Relaxed surfaces of NTi4 (P2/m)

Miller indices refer to the conventional cell with roughly a = 4.8 Å, b = 3.0 Å, c = 5.1 Å, beta = 90.3°. A slab's termination, or an adsorbate's site, needn't be the most stable one. Unless it was free, the lattice is the bulk crystal's, which may come from another functional.

A (11-1) slab (6 N and 24 Ti atoms), relaxed in r2SCAN:
30
Lattice="5.6244 0 0 -1.6191 5.6979 0 0 0 26.4722" pbc="T T F"
Ti 2.655 0.569 7.517
Ti 1.732 3.467 7.508
N -0.024 4.514 7.457
Ti 4.54 2.805 7.78
Ti 3.853 5.593 7.832
Ti 1.116 1.718 9.667
Ti 0.162 4.581 9.662
N -1.604 5.653 9.846
Ti 2.934 3.888 9.944
Ti 3.87 1.024 10.038
Ti 0.2 0.047 11.89
Ti -0.493 2.881 11.996
N 4.054 1.095 12.1
Ti 1.341 5.027 12.235
Ti 2.283 2.145 12.308
Ti 4.25 1.17 14.164
Ti 3.573 3.985 14.237
N 2.479 2.22 14.372
Ti 1.402 0.434 14.477
Ti 0.709 3.268 14.583
Ti 2.663 2.291 16.434
Ti 1.98 5.125 16.528
N 0.894 3.36 16.626
Ti -0.208 1.597 16.805
Ti -0.873 4.432 16.81
Ti 1.061 3.419 18.64
Ti 1.993 0.51 18.693
Ti 3.878 2.746 18.955
N -0.687 4.499 19.015
Ti 3.182 5.546 18.964

A (102) slab (6 N and 24 Ti atoms), relaxed in r2SCAN:
30
Lattice="2.9734 0 0 0 10.8849 0 0 0 26.306" pbc="T T F"
N 0 2.453 7.465
Ti 1.487 3.84 7.454
Ti 0 9.44 7.485
Ti 1.487 1.072 7.85
Ti 0 6.333 7.778
Ti 0 2.793 9.631
Ti 1.487 8.094 9.557
N 0 6.647 9.789
Ti 1.487 5.234 9.993
Ti 0 10.525 9.988
Ti 1.487 1.411 11.838
Ti 0 7.026 11.832
N 0 10.875 12.041
Ti 0 3.854 12.213
Ti 1.487 9.457 12.251
Ti 0 0.358 14.093
Ti 1.487 5.64 14.055
N 0 4.222 14.265
Ti 1.487 2.802 14.468
Ti 0 8.071 14.474
Ti 0 4.572 16.318
Ti 1.487 9.863 16.313
N 0 8.45 16.517
Ti 0 1.419 16.675
Ti 1.487 7.003 16.749
Ti 1.487 3.14 18.456
Ti 0 8.764 18.528
N 0 1.76 18.841
Ti 0 5.657 18.821
Ti 1.487 0.373 18.852

A (110) slab (6 N and 24 Ti atoms), relaxed in r2SCAN:
30
Lattice="5.1231 0 0 0.0518 5.6242 0 0 0 28.681" pbc="T T F"
Ti 3.472 0.99 7.554
Ti 4.241 3.865 7.572
N 0.056 5.595 7.951
Ti 0.747 1.768 8.695
Ti 1.753 4.628 8.675
Ti 3.412 2.578 9.889
Ti 4.306 5.379 9.943
N 5.089 1.559 10.568
Ti 1.618 0.475 11.227
Ti 0.835 3.332 11.191
Ti 4.262 1.375 12.441
Ti 3.462 4.242 12.418
N 5.117 3.144 13.074
Ti 1.64 2.042 13.749
Ti 0.845 4.91 13.719
Ti 3.432 0.194 14.932
Ti 4.278 2.95 14.962
N 5.13 4.716 15.607
Ti 0.809 0.861 16.24
Ti 1.661 3.617 16.263
Ti 3.453 1.76 17.454
Ti 4.288 4.528 17.49
N 5.106 0.677 18.113
Ti 0.818 2.481 18.738
Ti 1.711 5.282 18.792
Ti 4.324 0.468 19.986
Ti 3.371 3.232 20.006
N 5.067 2.264 20.73
Ti 1.6 1.246 21.127
Ti 0.882 3.995 21.109

A (001) slab (3 N and 12 Ti atoms), relaxed in r2SCAN:
15
Lattice="2.9734 0 0 0 4.7742 0 0 0 28.2683" pbc="T T F"
Ti 0 3.662 7.372
Ti 1.487 1.208 8.231
N 0 0.03 9.014
Ti 1.487 3.619 9.849
Ti 0 1.279 10.69
Ti 0 3.456 12.466
Ti 1.487 1.115 13.305
N 0 4.719 14.134
Ti 1.487 3.548 14.963
Ti 0 1.208 15.802
Ti 0 3.384 17.579
Ti 1.487 1.044 18.419
N 0 4.633 19.254
Ti 1.487 3.455 20.037
Ti 0 1.001 20.897

A (111) slab (12 N and 48 Ti atoms), relaxed in r2SCAN:
60
Lattice="5.9235 0 0 -2.8955 10.8698 0 0 0 28.2533" pbc="T T F"
N 0.105 0.164 7.656
Ti -0.165 1.921 8.283
Ti 2.914 1.912 8.426
Ti -1.389 7.256 8.449
Ti 1.602 7.289 8.366
Ti 1.587 10.298 8.633
Ti -1.437 10.177 8.673
Ti 0.023 4.835 8.832
Ti 3.03 4.802 8.763
N 4.434 1.237 9.613
N 3.024 6.667 9.635
Ti 1.533 3.138 10.493
Ti 2.993 8.54 10.542
Ti 0.108 8.579 10.483
Ti 4.42 3.069 10.581
Ti 2.973 0.59 10.932
Ti 1.523 6.066 10.921
Ti -0.058 0.51 10.97
Ti -1.502 5.945 10.967
N 2.934 2.447 11.874
N 1.507 7.906 11.876
Ti 2.936 4.28 12.828
Ti 0.021 4.424 12.776
Ti 1.5 9.723 12.829
Ti -1.418 9.862 12.782
Ti 4.358 1.717 13.208
Ti 1.453 1.855 13.177
Ti 2.911 7.15 13.217
Ti 0.02 7.292 13.178
N 1.442 3.689 14.129
N 0.002 9.12 14.125
Ti -0.018 0.223 15.046
Ti -1.467 5.66 15.037
Ti 2.887 0.085 15.077
Ti 1.424 5.518 15.075
Ti -0.056 3.087 15.425
Ti -1.492 8.53 15.425
Ti 2.862 2.947 15.471
Ti 1.423 8.386 15.477
N -0.063 4.904 16.377
N -1.49 10.363 16.379
Ti 1.367 1.35 17.321
Ti 4.398 1.429 17.283
Ti -0.079 6.744 17.332
Ti 2.946 6.864 17.286
Ti 4.374 4.27 17.711
Ti 2.947 9.741 17.673
Ti 1.336 4.231 17.77
Ti -0.089 9.672 17.76
N -0.094 0.702 18.641
N -1.58 6.143 18.618
Ti 1.421 7.975 19.421
Ti -1.586 8.008 19.49
Ti -0.143 2.511 19.621
Ti 2.881 2.633 19.581
Ti 1.425 0.028 19.828
Ti 2.833 5.553 19.805
Ti -0.158 5.521 19.887
Ti 4.504 0.019 19.971
N 4.234 1.776 20.598

A (100) slab (3 N and 12 Ti atoms), relaxed in r2SCAN:
15
Lattice="2.9734 0 0 0 5.1231 0 0 0 26.8234" pbc="T T F"
Ti 0 1.662 7.452
Ti 1.487 4.356 7.487
N 0 0.008 8.655
Ti 1.487 0.839 9.808
Ti 0 3.47 9.896
Ti 0 1.706 12.144
Ti 1.487 4.327 12.254
N 0 0.052 13.412
Ti 1.487 0.9 14.569
Ti 0 3.521 14.679
Ti 0 1.756 16.928
Ti 1.487 4.388 17.015
N 0 0.096 18.168
Ti 1.487 0.87 19.337
Ti 0 3.564 19.371

A (211) slab (6 N and 24 Ti atoms), relaxed in r2SCAN:
30
Lattice="5.9235 0 0 -2.9403 7.0365 0 0 0 24.0398" pbc="T T F"
Ti 0.061 1.288 7.517
Ti 2.954 1.174 7.605
N 0.041 3.225 7.771
Ti -0.117 5.219 7.894
Ti 2.971 5.422 8.057
Ti 4.437 3.078 9.131
Ti 1.496 3.086 9.151
N -1.433 5.152 9.391
Ti 4.507 0.191 9.627
Ti 1.477 0.174 9.706
Ti 3.02 4.999 10.848
Ti -0.032 4.895 10.916
N 5.917 0.006 11.162
Ti -0.024 2.039 11.438
Ti 2.986 2.134 11.41
Ti -1.495 6.791 12.63
Ti 1.514 6.887 12.602
N 4.437 1.883 12.878
Ti 1.523 4.031 13.124
Ti -1.53 3.927 13.191
Ti 2.954 1.715 14.333
Ti -0.076 1.698 14.413
N 2.923 3.773 14.649
Ti -0.005 5.839 14.889
Ti 2.977 5.848 14.909
Ti 4.443 3.503 15.983
Ti 1.607 3.706 16.146
N 1.45 5.701 16.269
Ti 1.477 0.715 16.435
Ti 4.37 0.602 16.523

A (21-1) slab (6 N and 24 Ti atoms), relaxed in r2SCAN:
30
Lattice="5.9235 0 0 3.0299 6.9984 0 0 0 24.2263" pbc="T T F"
N 5.868 0.029 7.624
Ti 1.385 1.507 7.601
Ti 4.526 1.574 7.563
Ti 4.364 5.579 8.101
Ti 7.418 5.664 8.056
Ti 5.949 3.37 9.132
Ti 2.946 3.306 9.264
N 1.453 1.891 9.533
Ti 2.868 0.38 9.782
Ti 5.881 0.475 9.783
Ti 7.484 5.243 10.85
Ti 4.455 5.187 10.96
N 2.977 3.76 11.258
Ti 1.484 2.344 11.511
Ti 4.406 2.281 11.616
Ti 5.95 0.123 12.611
Ti 2.949 0.059 12.715
N 4.486 5.642 12.968
Ti 3.008 4.215 13.266
Ti 5.902 4.159 13.376
Ti 4.475 1.929 14.444
Ti 1.564 2.024 14.444
N 2.98 0.513 14.694
Ti 4.517 6.096 14.962
Ti 7.438 6.032 15.094
Ti 3.099 3.823 16.125
Ti 5.968 3.738 16.171
Ti 3.048 0.897 16.625
N 4.488 2.374 16.602
Ti 5.83 0.83 16.664

A (201) slab (6 N and 24 Ti atoms), relaxed in r2SCAN with the first 10 atoms held:
30
Lattice="2.9734 0 0 0 11.3508 0 0 0 26.8673" pbc="T T F"
Ti 1.487 5.446 11.659
Ti 0 10.398 12.063
N 0 6.703 12.356
Ti 0 3.008 12.65
Ti 1.487 7.96 13.053
Ti 1.487 0.798 13.814
Ti 0 5.75 14.218
N 0 2.055 14.511
Ti 0 9.711 14.804
Ti 1.487 3.312 15.208
Ti 1.487 2.979 7.86
Ti 0 8.354 7.861
N 0 4.381 8.01
Ti 0 0.458 8.225
Ti 1.487 5.707 8.562
Ti 1.487 9.904 9.639
Ti 0 3.69 10.032
N 0 11.27 10.183
Ti 0 7.498 10.422
Ti 1.487 1.243 10.693
Ti 1.487 7.514 16.175
Ti 0 1.26 16.445
N 0 8.839 16.685
Ti 0 5.068 16.835
Ti 1.487 10.205 17.228
Ti 1.487 3.051 18.305
Ti 0 8.3 18.643
N 0 4.376 18.858
Ti 0 0.403 19.006
Ti 1.487 5.779 19.007

A (11-2) slab (6 N and 24 Ti atoms), relaxed in r2SCAN:
30
Lattice="5.6244 0 0 2.4335 7.1713 0 0 0 25.0808" pbc="T T F"
Ti 5.081 3.435 7.525
N 4.118 1.707 7.969
Ti 2.349 2.713 7.991
Ti 0.259 0.739 8.288
Ti 3.088 0.077 8.737
Ti 3.585 5.092 9.162
Ti 6.349 4.594 9.746
N 2.492 3.497 9.844
Ti 4.288 2.429 10.033
Ti 1.431 1.864 10.523
Ti 7.625 6.941 10.94
Ti 4.766 6.353 11.497
N 6.546 5.301 11.654
Ti 2.691 4.233 11.778
Ti 5.456 3.643 12.317
Ti 3.605 1.549 12.764
Ti 0.746 0.959 13.303
N 4.949 7.063 13.427
Ti 6.729 6.011 13.584
Ti 3.869 5.423 14.141
Ti 2.006 3.328 14.558
Ti 4.773 2.763 15.048
N 0.945 1.695 15.236
Ti 2.712 0.598 15.335
Ti 5.476 0.1 15.919
Ti 5.973 5.116 16.344
Ti 3.177 4.453 16.793
Ti 1.088 2.48 17.09
N 4.943 3.485 17.112
Ti 3.98 1.757 17.556

A (31-1) slab (8 N and 32 Ti atoms), relaxed in r2SCAN:
40
Lattice="5.9235 0 0 -1.4011 9.0504 0 0 0 25.5111" pbc="T T F"
Ti 1.39 1.339 7.599
Ti 4.494 1.347 7.632
N 4.493 8.951 7.93
Ti 3.033 7.704 8.648
Ti 0.009 3.488 8.679
Ti 0.012 7.692 8.655
Ti 2.879 3.609 8.815
N 1.473 2.194 9.387
Ti 0.011 0.822 9.942
Ti 2.9 0.78 9.968
Ti 1.543 5.784 10.165
Ti 4.462 5.726 10.251
N 2.972 4.38 10.707
Ti 1.481 3.048 11.218
Ti 4.417 3.01 11.327
Ti 0.015 7.9 11.523
Ti 3.044 7.923 11.463
N 4.471 6.554 12.109
Ti 3.004 5.182 12.63
Ti -0.029 5.172 12.745
Ti 0.031 1.071 12.766
Ti 2.922 1.061 12.881
N 0.054 8.74 13.402
Ti 1.481 7.371 14.048
Ti 4.509 7.394 13.988
Ti 1.508 3.233 14.184
Ti 4.444 3.195 14.294
N 2.953 1.863 14.804
Ti 1.463 0.517 15.26
Ti 4.383 0.459 15.346
Ti 3.025 5.463 15.543
Ti -0.009 5.421 15.569
N 4.453 4.049 16.124
Ti 3.047 2.634 16.696
Ti -0.007 2.755 16.832
Ti 1.491 7.589 16.863
Ti 4.513 7.602 16.857
N 0.031 6.342 17.581
Ti 1.431 4.896 17.879
Ti 4.536 4.904 17.913

A (111) slab (6 N and 24 Ti atoms), relaxed in r2SCAN with the first 10 atoms held:
30
Lattice="5.6244 0 0 1.5247 5.7239 0 0 0 27.3363" pbc="T T F"
N 4.005 3.472 11.868
Ti 1.356 1.159 12.785
Ti 2.226 3.932 12.816
Ti 4.213 1.886 13.179
Ti 5.083 4.66 13.21
N 2.433 2.346 14.127
Ti 5.408 0.033 15.044
Ti 6.279 2.806 15.075
Ti 2.641 0.761 15.437
Ti 3.511 3.534 15.469
N 5.502 0.15 7.674
Ti 3.72 0.284 8.268
Ti 4.539 3.222 8.452
Ti 1.718 4.183 8.641
Ti 0.998 1.248 8.723
N 5.565 4.587 9.609
Ti 3.01 2.244 10.498
Ti 3.735 5.031 10.527
Ti 5.812 3.039 10.946
Ti 5.091 0.084 10.971
N 0.865 1.222 16.383
Ti 4.701 1.677 17.337
Ti 5.36 4.622 17.304
Ti 2.581 5.337 17.682
Ti 1.903 2.387 17.764
N 4.905 0.07 18.63
Ti 3.115 0.572 19.506
Ti 3.867 3.438 19.463
Ti 6.645 4.17 19.806
Ti 5.875 1.256 19.918

A (10-2) slab (6 N and 24 Ti atoms), relaxed in r2SCAN with the first 10 atoms held:
30
Lattice="2.9734 0 0 0 10.7869 0 0 0 27.445" pbc="T T F"
Ti 0 4.29 11.885
Ti 1.487 9.603 12.003
Ti 1.487 1.751 12.316
Ti 0 7.063 12.434
N 0 8.969 13.293
Ti 0 0.089 14.152
Ti 1.487 5.401 14.27
Ti 1.487 8.336 14.583
Ti 0 2.861 14.701
N 0 4.768 15.56
Ti 0 1.746 7.513
Ti 1.487 7.195 7.565
Ti 0 4.717 7.915
Ti 1.487 10.169 7.986
N 0 6.586 8.784
Ti 1.487 2.995 9.706
Ti 0 8.465 9.661
Ti 1.487 5.945 10.076
Ti 0 0.497 10.157
N 0 2.39 11.045
Ti 0 6.659 16.423
Ti 1.487 1.196 16.507
Ti 1.487 4.174 16.873
Ti 0 9.409 17.157
N 0 0.587 17.813
N 0 7.583 18.181
Ti 0 2.476 18.643
Ti 0 5.735 18.995
Ti 1.487 0.087 19.126
Ti 1.487 8.205 19.347

A (21-2) slab (7 N and 28 Ti atoms), relaxed in r2SCAN:
35
Lattice="6.9648 0 0 -3.2345 6.9062 0 0 0 24.715" pbc="T T F"
Ti -0.235 4.474 7.503
N -0.027 2.499 7.743
Ti 1.988 2.772 7.754
Ti 4.936 2.434 8.256
Ti 0.168 0.573 8.371
Ti 3.071 0.274 8.915
Ti 2.027 5.158 9.162
N -0.018 5.147 9.34
Ti -2.086 5.006 9.473
Ti 0.128 3.101 9.864
Ti 3.044 2.766 10.383
Ti 5.307 0.833 10.662
N 3.221 0.76 10.879
Ti 1.151 0.662 11.005
Ti 0.159 5.662 11.329
Ti 3.064 5.341 11.877
Ti 5.314 3.434 12.186
N 3.235 3.335 12.358
Ti 1.155 3.237 12.53
Ti 3.405 1.329 12.838
Ti 6.31 1.008 13.386
Ti -1.646 6.008 13.71
N 3.248 5.91 13.836
Ti 1.162 5.838 14.053
Ti 3.425 3.904 14.332
Ti -0.624 3.569 14.851
Ti 1.59 1.664 15.242
N -0.478 1.523 15.375
Ti 4.442 1.512 15.553
Ti 3.398 6.396 15.8
Ti -0.664 6.097 16.345
Ti 1.533 4.236 16.459
Ti 4.481 3.898 16.961
N -0.469 4.171 16.972
Ti -0.26 2.196 17.212

A (10-1) slab (5 N and 20 Ti atoms), relaxed in r2SCAN:
25
Lattice="2.9734 0 0 0 6.9648 0 0 0 31.5981" pbc="T T F"
Ti 1.487 3.995 7.515
Ti 0 1.719 8.542
N 0 3.728 8.847
Ti 0 5.779 9.07
Ti 1.487 3.558 10.244
Ti 1.487 0.679 10.833
Ti 0 5.387 12.107
N 0 0.497 12.278
Ti 0 2.568 12.493
Ti 1.487 0.322 13.706
Ti 1.487 4.403 14.374
Ti 0 2.143 15.613
N 0 4.226 15.799
Ti 0 6.309 15.985
Ti 1.487 4.05 17.224
Ti 1.487 1.166 17.892
Ti 0 5.884 19.105
N 0 0.991 19.32
Ti 0 3.065 19.491
Ti 1.487 0.808 20.765
Ti 1.487 4.894 21.354
Ti 0 2.673 22.528
N 0 4.724 22.752
Ti 0 6.733 23.056
Ti 1.487 4.457 24.084

A (10-3) slab (14 N and 56 Ti atoms), relaxed in r2SCAN:
70
Lattice="2.9734 0 0 0 30.3178 0 0 0 25.9938" pbc="T T F"
Ti 1.487 26.277 7.748
Ti 0 23.839 7.757
Ti 0 9.17 7.899
Ti 1.487 11.57 8.042
N 0 30.276 8.403
Ti 0 1.825 8.472
Ti 1.487 29.081 8.456
Ti 0 16.666 8.779
Ti 1.487 14.325 8.948
N 0 25.512 8.878
N 0 10.755 9.146
Ti 0 4.617 9.324
Ti 1.487 7.155 9.467
Ti 0 19.423 9.542
Ti 1.487 21.962 9.479
Ti 0 27.223 10.023
Ti 1.487 24.716 10.081
Ti 1.487 9.865 10.286
Ti 0 12.411 10.37
N 0 6.274 10.531
N 0 21.177 10.61
Ti 0 0.021 10.672
Ti 1.487 2.612 10.781
Ti 1.487 17.55 11.16
Ti 0 15.048 11.292
Ti 1.487 5.394 11.674
Ti 0 7.937 11.806
Ti 1.487 20.398 11.824
Ti 0 22.934 11.755
N 0 1.71 11.947
N 0 16.775 12.416
Ti 1.487 28.369 12.375
Ti 0 25.777 12.521
Ti 0 10.604 12.828
Ti 1.487 13.164 12.935
Ti 1.487 0.859 13.059
Ti 0 3.42 13.166
Ti 0 18.564 13.473
Ti 1.487 15.972 13.619
N 0 27.566 13.578
N 0 12.313 14.047
Ti 0 6.086 14.188
Ti 0 21.407 14.239
Ti 1.487 23.943 14.17
Ti 1.487 8.63 14.32
Ti 0 29.293 14.702
Ti 1.487 26.791 14.834
Ti 1.487 11.412 15.213
Ti 0 14.003 15.322
N 0 23.164 15.384
N 0 7.75 15.463
Ti 0 1.613 15.623
Ti 1.487 4.158 15.708
Ti 1.487 19.625 15.913
Ti 0 17.118 15.971
Ti 1.487 6.868 16.527
Ti 1.487 22.379 16.515
Ti 0 24.918 16.452
Ti 0 9.406 16.67
N 0 3.268 16.848
Ti 1.487 30.016 17.046
N 0 18.829 17.116
Ti 0 27.676 17.214
Ti 0 12.198 17.521
Ti 1.487 15.26 17.538
N 0 14.065 17.591
Ti 1.487 2.453 17.952
Ti 0 4.853 18.095
Ti 1.487 18.064 18.246
Ti 0 20.502 18.237
